Relaxed surfaces of KTlTe (Pnma)

Miller indices refer to the conventional cell with roughly a = 7.2 Å, b = 5.5 Å, c = 10.8 Å. A slab's termination, or an adsorbate's site, needn't be the most stable one. Unless it was free, the lattice is the bulk crystal's, which may come from another functional.

A (001) slab (8 K, 8 Te and 8 Tl atoms), relaxed in r2SCAN+rVV10:
24
Lattice="5.5008 0 0 0 7.3528 0 0 0 35.5075" pbc="T T F"
Tl 4.126 0.079 7.768
K 1.375 4.996 8.554
Te 1.375 1.514 8.754
Te 4.126 5.806 10.562
K 4.126 2.344 10.79
Tl 1.375 7.342 11.591
Tl 1.375 3.656 13.128
K 4.126 6.033 13.987
Te 4.126 2.155 14.196
Te 1.375 5.189 15.948
K 1.375 1.31 16.141
Tl 4.126 3.694 17.018
Tl 4.126 0.017 18.49
K 1.375 4.987 19.367
Te 1.375 1.513 19.559
Te 4.126 5.831 21.312
K 4.126 2.357 21.521
Tl 1.375 7.332 22.379
Tl 1.375 3.665 23.916
K 4.126 6.02 24.718
Te 4.126 2.129 24.945
Te 1.375 5.191 26.753
K 1.375 1.319 26.954
Tl 4.126 3.756 27.74

A (011) slab (12 K, 12 Te and 12 Tl atoms), relaxed in r2SCAN+rVV10:
36
Lattice="7.3528 0 0 0 12.0294 0 0 0 29.5737" pbc="T T F"
Tl 4.052 0.075 7.96
Tl 6.978 6.09 7.96
K 1.51 2.862 8.995
K 2.166 8.876 8.995
Te 5.319 2.679 9.093
Te 5.711 8.694 9.093
Te 1.374 5.86 10.644
Te 2.302 11.874 10.644
K 4.774 5.698 10.719
K 6.255 11.713 10.719
Tl 3.783 2.36 11.988
Tl 7.246 8.374 11.988
Tl 7.33 3.634 12.633
Tl 3.699 9.649 12.633
Te 5.23 0.134 13.95
K 1.384 0.337 14.015
Te 5.799 6.149 13.95
K 2.292 6.352 14.015
K 5.06 3.162 15.559
Te 1.554 3.365 15.623
K 5.969 9.177 15.559
Te 2.122 9.379 15.623
Tl 0.023 5.88 16.941
Tl 3.654 11.895 16.941
Tl 0.107 1.14 17.586
Tl 3.57 7.154 17.586
Te 5.978 3.654 18.93
K 2.578 3.816 18.855
Te 5.051 9.669 18.93
K 1.098 9.831 18.855
Te 1.642 0.82 20.481
Te 2.034 6.835 20.481
K 5.186 0.638 20.579
K 5.843 6.652 20.579
Tl 0.375 3.424 21.613
Tl 3.301 9.439 21.613

A (100) slab (8 K, 8 Te and 8 Tl atoms), relaxed in r2SCAN+rVV10:
24
Lattice="5.5008 0 0 0 10.698 0 0 0 30.2678" pbc="T T F"
Tl 4.126 8.391 8.355
K 1.375 6.222 9.025
Te 1.375 9.761 9.14
K 4.126 1.115 10.013
Te 4.126 4.479 9.992
Tl 1.375 3.387 11.525
Tl 4.126 7.245 11.555
K 1.375 9.652 12.633
Te 1.375 6.256 13.004
Te 4.126 0.849 13.553
K 4.126 4.254 13.817
Tl 1.375 1.903 15.106
Tl 4.126 8.795 15.161
K 1.375 6.444 16.451
Te 1.375 9.849 16.715
Te 4.126 4.442 17.264
K 4.126 1.046 17.635
Tl 1.375 3.453 18.713
Tl 4.126 7.311 18.743
Te 1.375 6.219 20.276
K 1.375 9.583 20.255
Te 4.126 0.937 21.128
K 4.126 4.476 21.242
Tl 1.375 2.307 21.913

A (010) slab (12 K, 12 Te and 12 Tl atoms), relaxed in r2SCAN+rVV10:
36
Lattice="7.3528 0 0 0 10.698 0 0 0 29.3121" pbc="T T F"
K 1.498 1.064 7.536
K 5.174 4.285 7.536
Te 5.325 0.82 7.886
Te 1.649 4.529 7.886
Tl 0.419 7.393 7.975
Tl 4.095 8.654 7.975
Tl 3.765 1.922 10.415
Tl 0.089 3.427 10.415
Te 5.941 6.349 10.383
Te 2.264 9.698 10.383
K 2.539 6.306 10.717
K 6.216 9.741 10.717
K 1.391 1.05 13.131
K 5.067 4.299 13.131
Tl 0.071 7.313 13.323
Tl 3.747 8.734 13.323
Te 5.228 0.889 13.383
Te 1.552 4.46 13.383
Te 5.801 6.238 15.929
Te 2.124 9.809 15.929
Tl 3.606 1.964 15.989
Tl 7.282 3.385 15.989
K 2.285 6.399 16.181
K 5.962 9.648 16.181
K 1.137 0.957 18.595
K 4.814 4.392 18.595
Te 5.088 1 18.929
Te 1.412 4.349 18.929
Tl 7.264 7.271 18.898
Tl 3.587 8.776 18.898
Tl 3.257 2.044 21.337
Tl 6.934 3.305 21.337
Te 5.704 6.169 21.426
Te 2.028 9.878 21.426
K 2.179 6.413 21.776
K 5.855 9.634 21.776
